Relaxed surfaces of Mg2Hg3Se5 (I-4m2)

Miller indices refer to the conventional cell with roughly a = 4.3 Å, c = 30.1 Å. A slab's termination, or an adsorbate's site, needn't be the most stable one. Unless it was free, the lattice is the bulk crystal's, which may come from another functional.

A (001) slab (6 Hg, 4 Mg and 10 Se atoms), relaxed in r2SCAN with the first 10 atoms held:
20
Lattice="6.1126 0 0 0 6.1126 0 0 0 29.3616" pbc="T T F"
Se 4.584 1.528 11.873
Se 1.528 4.584 11.873
Mg 0 0 13.273
Mg 3.056 3.056 13.273
Se 1.528 1.528 14.672
Se 4.584 4.584 14.672
Hg 3.056 0 16.249
Hg 0 3.056 16.249
Se 4.584 1.528 17.826
Se 1.528 4.584 17.826
Hg 0 0 8.47
Se 1.727 1.727 8.649
Se 4.385 4.385 8.649
Hg 3.056 0 10.273
Hg 0 3.056 10.274
Mg 0 0 19.246
Mg 3.056 3.056 19.246
Se 1.726 1.33 20.706
Se 4.387 4.782 20.706
Hg 0 3.056 20.893

A (100) slab (15 Hg, 10 Mg and 25 Se atoms), relaxed in r2SCAN:
50
Lattice="4.3223 0 0 0 30.0833 0 0 0 22.9645" pbc="T T F"
Se 2.161 7.589 6.93
Se 2.161 13.521 6.902
Se 2.161 19.365 6.888
Se 2.161 1.612 7.077
Se 2.161 25.658 7.074
Mg 0 12.447 7.604
Mg 0 18.283 7.579
Hg 0 6.352 7.684
Hg 0 24.402 7.745
Hg 0 0.367 7.761
Hg 2.161 20.723 9.144
Hg 2.161 8.997 9.158
Hg 2.161 14.865 9.174
Mg 2.161 2.928 9.275
Se 0 10.597 9.329
Se 0 16.466 9.339
Se 0 22.326 9.333
Mg 2.161 26.946 9.288
Se 0 4.353 9.356
Se 0 28.374 9.357
Se 2.161 1.541 11.482
Hg 0 6.01 11.482
Se 2.161 7.578 11.482
Mg 0 11.999 11.482
Se 2.161 13.418 11.482
Mg 0 17.884 11.482
Se 2.161 19.305 11.482
Hg 0 23.911 11.482
Se 2.161 25.541 11.482
Hg 0 30.002 11.482
Se 0 4.353 13.609
Se 0 10.597 13.636
Se 0 16.466 13.625
Se 0 22.326 13.632
Se 0 28.374 13.608
Mg 2.161 2.928 13.69
Mg 2.161 26.946 13.677
Hg 2.161 8.997 13.806
Hg 2.161 14.865 13.79
Hg 2.161 20.723 13.82
Hg 0 0.367 15.204
Hg 0 24.402 15.219
Hg 0 6.352 15.281
Mg 0 12.447 15.36
Mg 0 18.283 15.385
Se 2.161 1.612 15.888
Se 2.161 25.658 15.891
Se 2.161 7.589 16.034
Se 2.161 13.521 16.063
Se 2.161 19.365 16.076

A (1 1 10) slab (15 Hg, 10 Mg and 25 Se atoms), relaxed in r2SCAN:
50
Lattice="6.1126 0 0 0 21.4424 0 0 0 23.0913" pbc="T T F"
Se 4.64 6.183 7.015
Se 4.685 14.75 6.972
Se 4.574 19.104 7.013
Se 4.473 2.054 7.202
Se 4.476 10.589 7.174
Mg 5.813 4.092 7.796
Hg 5.739 8.424 7.769
Mg 5.813 12.631 7.758
Hg 5.842 16.966 7.751
Hg 5.72 21.313 7.782
Hg 3.232 14.745 9.147
Hg 3.267 6.214 9.25
Se 1.65 12.566 9.343
Hg 3.277 19.128 9.309
Mg 3.116 1.923 9.369
Se 1.645 4.037 9.387
Mg 3.136 10.459 9.352
Se 1.639 8.36 9.469
Se 1.697 16.929 9.452
Se 1.62 21.264 9.477
Se 4.638 1.805 11.49
Hg 0.049 4.017 11.546
Mg 0.112 8.287 11.536
Se 4.67 10.362 11.464
Hg 0.062 12.616 11.518
Se 4.582 14.738 11.546
Se 4.638 6.23 11.601
Hg 0.062 16.861 11.573
Se 4.67 19.114 11.627
Mg 0.112 21.19 11.556
Se 1.62 8.213 13.614
Se 1.697 12.548 13.64
Se 1.639 21.116 13.622
Se 1.645 3.998 13.704
Mg 3.116 6.111 13.722
Se 1.65 16.911 13.749
Mg 3.136 19.018 13.74
Hg 3.267 1.821 13.842
Hg 3.277 10.348 13.782
Hg 3.232 14.732 13.944
Mg 5.813 3.942 15.295
Hg 5.72 8.164 15.309
Hg 5.842 12.511 15.341
Mg 5.813 16.846 15.333
Hg 5.739 21.053 15.322
Se 4.473 5.98 15.889
Se 4.476 18.887 15.917
Se 4.64 1.851 16.076
Se 4.574 10.372 16.078
Se 4.685 14.727 16.119

A (001) slab (6 Hg, 4 Mg and 10 Se atoms), relaxed in r2SCAN:
20
Lattice="6.1126 0 0 0 6.1126 0 0 0 29.3616" pbc="T T F"
Hg 0 0 8.473
Se 1.729 1.727 8.657
Se 4.383 4.386 8.657
Mg 3.056 0 10.12
Mg 0 3.056 10.113
Se 4.626 1.493 11.537
Se 1.486 4.62 11.537
Hg 3.056 3.056 13.013
Hg 0 0 13.214
Se 1.592 1.528 14.681
Se 4.521 4.584 14.681
Hg 0 3.056 16.148
Hg 3.056 0 16.349
Se 4.626 1.564 17.824
Se 1.486 4.549 17.824
Mg 0 0 19.249
Mg 3.056 3.056 19.242
Se 1.729 1.33 20.705
Se 4.383 4.783 20.705
Hg 0 3.056 20.889

A (118) slab (30 Hg, 20 Mg and 50 Se atoms), relaxed in r2SCAN with the first 34 atoms held:
100
Lattice="12.2252 0 0 3.0563 19.3832 0 0 0 26.1787" pbc="T T F"
Mg 6.113 9.364 11.213
Mg 12.225 9.364 11.213
Se 4.584 7.313 11.516
Se 10.697 7.313 11.516
Hg 6.113 5.125 11.706
Hg 12.225 5.125 11.706
Se 4.584 2.945 11.903
Se 10.697 2.945 11.903
Hg 6.113 0.764 12.101
Hg 12.225 0.764 12.101
Se 7.641 17.959 12.291
Se 13.753 17.959 12.291
Mg 3.056 15.909 12.594
Mg 9.169 15.909 12.594
Se 7.641 13.86 12.898
Se 13.753 13.86 12.898
Hg 3.056 11.673 13.089
Hg 9.169 11.673 13.089
Se 1.528 9.485 13.281
Se 7.641 9.485 13.281
Mg 3.056 7.436 13.585
Mg 9.169 7.436 13.585
Se 1.528 5.386 13.887
Se 7.641 5.386 13.887
Hg 3.056 3.198 14.078
Hg 9.169 3.198 14.078
Se 1.528 1.017 14.275
Se 7.641 1.017 14.275
Hg 6.113 18.22 14.472
Hg 12.225 18.22 14.472
Se 4.584 16.032 14.663
Se 10.697 16.032 14.663
Mg 6.113 13.981 14.966
Mg 12.225 13.981 14.966
Se 11.176 7.107 7.12
Se 10.403 2.279 7.376
Se 4.464 2.383 7.429
Hg 11.017 4.696 7.394
Se 7.387 17.652 7.991
Se 13.569 17.774 8.01
Hg 6.176 3.865 8.348
Se 7.578 13.401 8.313
Se 13.723 13.361 8.342
Mg 5.63 0.337 8.4
Mg 11.844 0.47 8.438
Hg 2.582 15.666 8.823
Hg 9.508 7.784 8.886
Hg 8.76 15.649 8.878
Se 7.459 9.313 9.034
Se 13.593 9.367 9.041
Mg 8.741 11.434 9.347
Se 1.368 4.931 9.386
Mg 2.73 11.429 9.395
Se 7.845 5.142 9.611
Hg 9.231 2.819 9.713
Hg 3.01 2.985 9.728
Hg 2.517 7.221 9.822
Se 7.639 0.578 9.915
Se 1.607 0.609 9.957
Mg 6.082 17.838 10.187
Mg 12.213 17.873 10.177
Se 4.585 15.783 10.533
Hg 12.369 13.584 10.585
Hg 6.263 13.67 10.566
Se 10.747 15.783 10.559
Se 10.723 11.464 10.911
Se 4.681 11.489 10.965
Se 10.799 11.85 15.213
Se 4.607 11.886 15.268
Se 10.72 7.537 15.645
Se 4.615 7.588 15.618
Hg 12.382 9.67 15.612
Hg 6.254 9.768 15.598
Mg 6.082 5.514 15.989
Mg 12.215 5.466 16.005
Se 4.665 3.359 16.224
Se 10.692 3.38 16.262
Hg 8.628 16.138 16.355
Hg 6.065 0.986 16.451
Hg 12.289 1.137 16.466
Se 13.954 18.201 16.571
Mg 2.626 11.886 16.834
Mg 8.847 11.938 16.78
Se 7.478 18.424 16.794
Se 7.48 13.993 17.136
Se 13.573 14.012 17.144
Hg 2.625 7.635 17.325
Hg 8.726 7.735 17.329
Hg 3.394 15.547 17.289
Mg 2.676 3.478 17.743
Hg 9.232 0.104 17.829
Mg 8.685 3.639 17.776
Se 7.609 10.018 17.836
Se 13.698 9.907 17.867
Se 1.352 5.559 18.168
Se 7.377 5.704 18.189
Se 7.523 1.59 18.747
Se 1.232 1.673 18.804
Hg 4.898 18.637 18.784
Se 5.052 16.227 19.064

A (118) slab (30 Hg, 20 Mg and 50 Se atoms), relaxed in r2SCAN with the first 36 atoms held:
100
Lattice="12.2252 0 0 3.0563 19.3832 0 0 0 26.1787" pbc="T T F"
Se 1.528 1.774 11.106
Se 7.641 1.774 11.106
Mg 6.113 19.109 11.41
Mg 12.225 19.109 11.41
Se 4.584 17.058 11.713
Se 10.697 17.058 11.713
Hg 6.113 14.87 11.903
Hg 12.225 14.87 11.903
Se 4.584 12.69 12.101
Se 10.697 12.69 12.101
Hg 6.113 10.509 12.298
Hg 12.225 10.509 12.298
Se 4.584 8.321 12.488
Se 10.697 8.321 12.488
Mg 6.113 6.271 12.791
Mg 12.225 6.271 12.791
Se 4.584 4.222 13.095
Se 10.697 4.222 13.095
Hg 6.113 2.034 13.286
Hg 12.225 2.034 13.286
Se 7.641 19.23 13.478
Se 13.753 19.23 13.478
Mg 3.056 17.181 13.782
Mg 9.169 17.181 13.782
Se 7.641 15.131 14.084
Se 13.753 15.131 14.084
Hg 3.056 12.942 14.275
Hg 9.169 12.942 14.275
Se 7.641 10.762 14.472
Se 13.753 10.762 14.472
Hg 3.056 8.582 14.669
Hg 9.169 8.582 14.669
Se 1.528 6.394 14.86
Se 7.641 6.394 14.86
Mg 3.056 4.343 15.163
Mg 9.169 4.343 15.163
Se 4.51 16.625 6.819
Hg 4.75 14.227 7.289
Se 10.516 16.396 7.308
Se 4.226 11.832 7.584
Se 10.505 12.164 7.65
Se 4.43 8.068 8.221
Se 10.451 8.106 8.2
Hg 12.267 17.838 8.178
Hg 11.872 14.22 8.271
Se 10.581 3.831 8.501
Se 4.534 3.697 8.55
Mg 11.741 10.217 8.639
Mg 5.77 10.146 8.664
Hg 5.662 5.983 9.076
Hg 11.79 6.111 9.074
Hg 4.13 16.913 9.235
Se 7.401 18.976 9.224
Mg 5.658 1.674 9.539
Mg 11.856 1.946 9.456
Se 14.008 18.961 9.521
Se 7.369 14.68 9.574
Hg 8.933 16.847 9.57
Se 13.876 14.831 9.755
Hg 3.014 12.58 9.908
Hg 9.116 12.799 9.872
Se 13.765 10.279 10.135
Se 7.731 10.36 10.197
Mg 3.054 8.202 10.374
Mg 9.134 8.216 10.394
Hg 3.16 3.916 10.77
Hg 9.267 3.935 10.787
Se 1.563 6.112 10.75
Se 7.673 6.119 10.767
Se 1.609 2.228 15.405
Se 7.666 2.262 15.449
Hg 3.218 0.046 15.824
Hg 9.304 0.092 15.814
Se 4.647 17.28 15.776
Se 10.726 17.336 15.821
Mg 6.072 15.131 16.202
Mg 12.182 15.225 16.185
Se 4.661 12.995 16.411
Hg 11.679 6.595 16.533
Se 10.683 13.142 16.496
Hg 5.721 6.138 16.57
Se 4.999 8.757 16.589
Hg 12.121 10.787 16.664
Mg 5.704 2.274 17.028
Mg 11.873 2.358 16.97
Se 10.464 8.806 17.009
Hg 7.038 10.897 16.961
Se 10.515 4.43 17.33
Se 4.265 4.316 17.46
Hg 8.723 17.388 17.511
Hg 14.859 17.457 17.463
Hg 3.294 9.931 17.919
Mg 2.681 13.399 17.882
Se 10.707 0.385 18.004
Se 4.539 0.324 18.057
Mg 8.759 13.294 18.209
Se 13.541 15.435 18.35
Se 7.395 15.403 18.383
Se 13.734 11.323 18.85
Se 7.628 11.367 19.288

A (101) slab (9 Hg, 6 Mg and 15 Se atoms), relaxed in r2SCAN with the first 10 atoms held:
30
Lattice="4.3223 0 0 -2.1611 15.1961 0 0 0 26.5327" pbc="T T F"
Hg 2.161 14.581 11.438
Se 2.161 0.946 11.663
Hg 0 5.278 12.285
Se 2.161 6.83 12.508
Mg 0 11.329 13.154
Se 2.161 12.713 13.353
Mg 2.161 2.023 14.001
Se 0 3.409 14.2
Hg 2.161 8.074 14.87
Se 0 9.636 15.094
Se 2.161 1.767 7.28
Hg 0 0.491 7.745
Se 2.161 7.619 7.963
Hg 0 6.278 8.51
Se 2.161 13.297 8.882
Mg 0 12.163 9.479
Mg 2.161 2.676 9.711
Se 0 4.052 9.874
Hg 2.161 8.504 10.463
Se 0 10.122 10.858
Se 2.161 0.248 15.814
Hg 2.161 13.809 15.993
Se 2.161 6.107 16.679
Hg 0 4.534 16.789
Mg 0 10.779 17.506
Mg 2.161 1.773 17.826
Se 2.161 12.105 17.86
Hg 2.161 7.953 18.59
Se 0 2.745 18.687
Se 0 9.032 19.432
